Relaxed structures from a DFT study of these cases:
- an antiparallel bilayer of SnS2 in AbC AcB stacking; under a vertical pressure of 8 GPa, sites lettered from the bottom, anions in capitals
- an antiparallel bilayer of SnS2 midway between AbC AcB and AbC BaC stacking; under a vertical pressure of 8 GPa, sites lettered from the bottom, anions in capitals
- an antiparallel bilayer of SnS2 in AbC CbA stacking; under a vertical pressure of 8 GPa, sites lettered from the bottom, anions in capitals
- an antiparallel bilayer of SnS2 sliding from AbC AcB to AbC BaC stacking; under a vertical pressure of 8 GPa, sites lettered from the bottom, anions in capitals
- an antiparallel bilayer of SnS2 with its upper layer shifted 1/6 of the cell's long diagonal from AbC CbA stacking; under a vertical pressure of 8 GPa, sites lettered from the bottom, anions in capitals
- an antiparallel bilayer of SnS2 with its upper layer shifted 5/12 of the cell's long diagonal from AbC CbA stacking; under a vertical pressure of 8 GPa, sites lettered from the bottom, anions in capitals

They can include metastable forms, forms that only their symmetry keeps from distorting, and reference structures, such as a clean host or a free molecule. Many lattices were held, and may come from another functional.

A free-standing sheet (4 S and 2 Sn atoms), relaxed in r2SCAN+rVV10 under a vertical pressure of 8 GPa:
6
Lattice="3.1655 -1.8276 0 3.1655 1.8276 0 0 0 24" pbc="T T F"
S 0 0 7.588
Sn 2.11 0 9.008
S 4.221 0 10.438
S 4.221 0 13.562
Sn 2.11 0 14.992
S 0 0 16.412

A free-standing sheet (4 S and 2 Sn atoms), relaxed in r2SCAN+rVV10 with the layers' lateral shift held under a vertical pressure of 8 GPa:
6
Lattice="3.1655 -1.8276 0 3.1655 1.8276 0 0 0 24" pbc="T T F"
S 0.036 0 7.757
Sn 2.126 0 9.178
S 4.17 0 10.613
S 5.315 0 13.389
Sn 3.15 0 14.822
S 1.032 0 16.241

A free-standing sheet (4 S and 2 Sn atoms), relaxed in r2SCAN+rVV10 under a vertical pressure of 8 GPa:
6
Lattice="3.1655 -1.8276 0 3.1655 1.8276 0 0 0 24" pbc="T T F"
S 0 0 7.941
Sn 2.11 0 9.361
S 4.221 0 10.79
S 0 0 13.206
Sn 4.221 0 14.642
S 2.11 0 16.059

A free-standing sheet (4 S and 2 Sn atoms), relaxed in r2SCAN+rVV10 with the layers' lateral shift held under a vertical pressure of 8 GPa:
6
Lattice="3.1655 -1.8276 0 3.1655 1.8276 0 0 0 24" pbc="T T F"
S 6.313 0 7.912
Sn 2.101 0 9.333
S 4.248 0 10.764
S 0.524 0 13.235
Sn 4.75 0 14.669
S 2.64 0 16.087

A free-standing sheet (4 S and 2 Sn atoms), relaxed in r2SCAN+rVV10 with the layers' lateral shift held under a vertical pressure of 8 GPa:
6
Lattice="3.1655 -1.8276 0 3.1655 1.8276 0 0 0 24" pbc="T T F"
S 6.32 0 7.886
Sn 2.106 0 9.305
S 4.236 0 10.738
S 1.071 0 13.262
Sn 5.271 0 14.695
S 3.154 0 16.114

A free-standing sheet (4 S and 2 Sn atoms), relaxed in rev-vdW-DF2 under a vertical pressure of 8 GPa:
6
Lattice="3.1836 -1.8381 0 3.1836 1.8381 0 0 0 24" pbc="T T F"
S 0 0 7.584
Sn 2.122 0 9.018
S 4.245 0 10.463
S 4.245 0 13.537
Sn 2.122 0 14.982
S 0 0 16.416

A free-standing sheet (4 S and 2 Sn atoms), relaxed in rev-vdW-DF2 with the layers' lateral shift held under a vertical pressure of 8 GPa:
6
Lattice="3.1836 -1.8381 0 3.1836 1.8381 0 0 0 24" pbc="T T F"
S 0.05 0 7.781
Sn 2.142 0 9.216
S 4.175 0 10.673
S 5.357 0 13.331
Sn 3.163 0 14.784
S 1.031 0 16.216

A free-standing sheet (4 S and 2 Sn atoms), relaxed in rev-vdW-DF2 under a vertical pressure of 8 GPa:
6
Lattice="3.1836 -1.8381 0 3.1836 1.8381 0 0 0 24" pbc="T T F"
S 0 0 7.968
Sn 2.122 0 9.402
S 4.245 0 10.848
S 0 0 13.145
Sn 4.245 0 14.604
S 2.122 0 16.033

A free-standing sheet (4 S and 2 Sn atoms), relaxed in rev-vdW-DF2 with the layers' lateral shift held under a vertical pressure of 8 GPa:
6
Lattice="3.1836 -1.8381 0 3.1836 1.8381 0 0 0 24" pbc="T T F"
S 6.344 0 7.94
Sn 2.11 0 9.374
S 4.281 0 10.825
S 0.527 0 13.173
Sn 4.778 0 14.629
S 2.654 0 16.059

A free-standing sheet (4 S and 2 Sn atoms), relaxed in rev-vdW-DF2 with the layers' lateral shift held under a vertical pressure of 8 GPa:
6
Lattice="3.1836 -1.8381 0 3.1836 1.8381 0 0 0 24" pbc="T T F"
S 6.351 0 7.913
Sn 2.116 0 9.345
S 4.268 0 10.798
S 1.084 0 13.202
Sn 5.299 0 14.655
S 3.167 0 16.087

A free-standing sheet (4 S and 2 Sn atoms), relaxed in optB86b-vdW under a vertical pressure of 8 GPa:
6
Lattice="3.1778 -1.8347 0 3.1778 1.8347 0 0 0 24" pbc="T T F"
S 0 0 7.581
Sn 2.119 0 9.016
S 4.237 0 10.463
S 4.237 0 13.537
Sn 2.119 0 14.984
S 0 0 16.419

A free-standing sheet (4 S and 2 Sn atoms), relaxed in optB86b-vdW with the layers' lateral shift held under a vertical pressure of 8 GPa:
6
Lattice="3.1778 -1.8347 0 3.1778 1.8347 0 0 0 24" pbc="T T F"
S 0.049 0 7.774
Sn 2.138 0 9.21
S 4.169 0 10.668
S 5.346 0 13.336
Sn 3.157 0 14.789
S 1.03 0 16.223

A free-standing sheet (4 S and 2 Sn atoms), relaxed in optB86b-vdW under a vertical pressure of 8 GPa:
6
Lattice="3.1778 -1.8347 0 3.1778 1.8347 0 0 0 24" pbc="T T F"
S 0 0 7.962
Sn 2.119 0 9.397
S 4.237 0 10.844
S 0 0 13.149
Sn 4.237 0 14.609
S 2.119 0 16.04

A free-standing sheet (4 S and 2 Sn atoms), relaxed in optB86b-vdW with the layers' lateral shift held under a vertical pressure of 8 GPa:
6
Lattice="3.1778 -1.8347 0 3.1778 1.8347 0 0 0 24" pbc="T T F"
S 6.332 0 7.934
Sn 2.107 0 9.369
S 4.272 0 10.821
S 0.526 0 13.177
Sn 4.769 0 14.634
S 2.649 0 16.066

A free-standing sheet (4 S and 2 Sn atoms), relaxed in optB86b-vdW with the layers' lateral shift held under a vertical pressure of 8 GPa:
6
Lattice="3.1778 -1.8347 0 3.1778 1.8347 0 0 0 24" pbc="T T F"
S 6.34 0 7.906
Sn 2.112 0 9.34
S 4.259 0 10.794
S 1.081 0 13.206
Sn 5.29 0 14.66
S 3.162 0 16.094

A free-standing sheet (4 S and 2 Sn atoms), relaxed in LDA under a vertical pressure of 8 GPa:
6
Lattice="3.1343 -1.8096 0 3.1343 1.8096 0 0 0 24" pbc="T T F"
S 0 0 7.626
Sn 2.09 0 9.049
S 4.179 0 10.485
S 4.179 0 13.515
Sn 2.09 0 14.951
S 0 0 16.374

A free-standing sheet (4 S and 2 Sn atoms), relaxed in LDA with the layers' lateral shift held under a vertical pressure of 8 GPa:
6
Lattice="3.1343 -1.8096 0 3.1343 1.8096 0 0 0 24" pbc="T T F"
S 0.05 0 7.829
Sn 2.109 0 9.254
S 4.11 0 10.703
S 5.272 0 13.301
Sn 3.114 0 14.746
S 1.016 0 16.167

A free-standing sheet (4 S and 2 Sn atoms), relaxed in LDA under a vertical pressure of 8 GPa:
6
Lattice="3.1343 -1.8096 0 3.1343 1.8096 0 0 0 24" pbc="T T F"
S 0 0 8.023
Sn 2.09 0 9.446
S 4.179 0 10.885
S 0 0 13.106
Sn 4.179 0 14.561
S 2.09 0 15.979

A free-standing sheet (4 S and 2 Sn atoms), relaxed in LDA with the layers' lateral shift held under a vertical pressure of 8 GPa:
6
Lattice="3.1343 -1.8096 0 3.1343 1.8096 0 0 0 24" pbc="T T F"
S 6.244 0 7.995
Sn 2.077 0 9.419
S 4.217 0 10.863
S 0.521 0 13.134
Sn 4.704 0 14.585
S 2.611 0 16.004

A free-standing sheet (4 S and 2 Sn atoms), relaxed in LDA with the layers' lateral shift held under a vertical pressure of 8 GPa:
6
Lattice="3.1343 -1.8096 0 3.1343 1.8096 0 0 0 24" pbc="T T F"
S 6.25 0 7.968
Sn 2.082 0 9.39
S 4.205 0 10.837
S 1.07 0 13.163
Sn 5.217 0 14.61
S 3.116 0 16.032

A free-standing sheet (4 S and 2 Sn atoms), relaxed in r2SCAN+rVV10 with the layers' lateral shift held under a vertical pressure of 8 GPa:
6
Lattice="3.1655 -1.8276 0 3.1655 1.8276 0 0 0 24" pbc="T T F"
S 3.156 1.802 7.835
Sn 2.107 -0.012 9.254
S 4.233 0.037 10.688
S 1.067 0.42 13.312
Sn 5.273 0.469 14.746
S 3.156 0.482 16.165
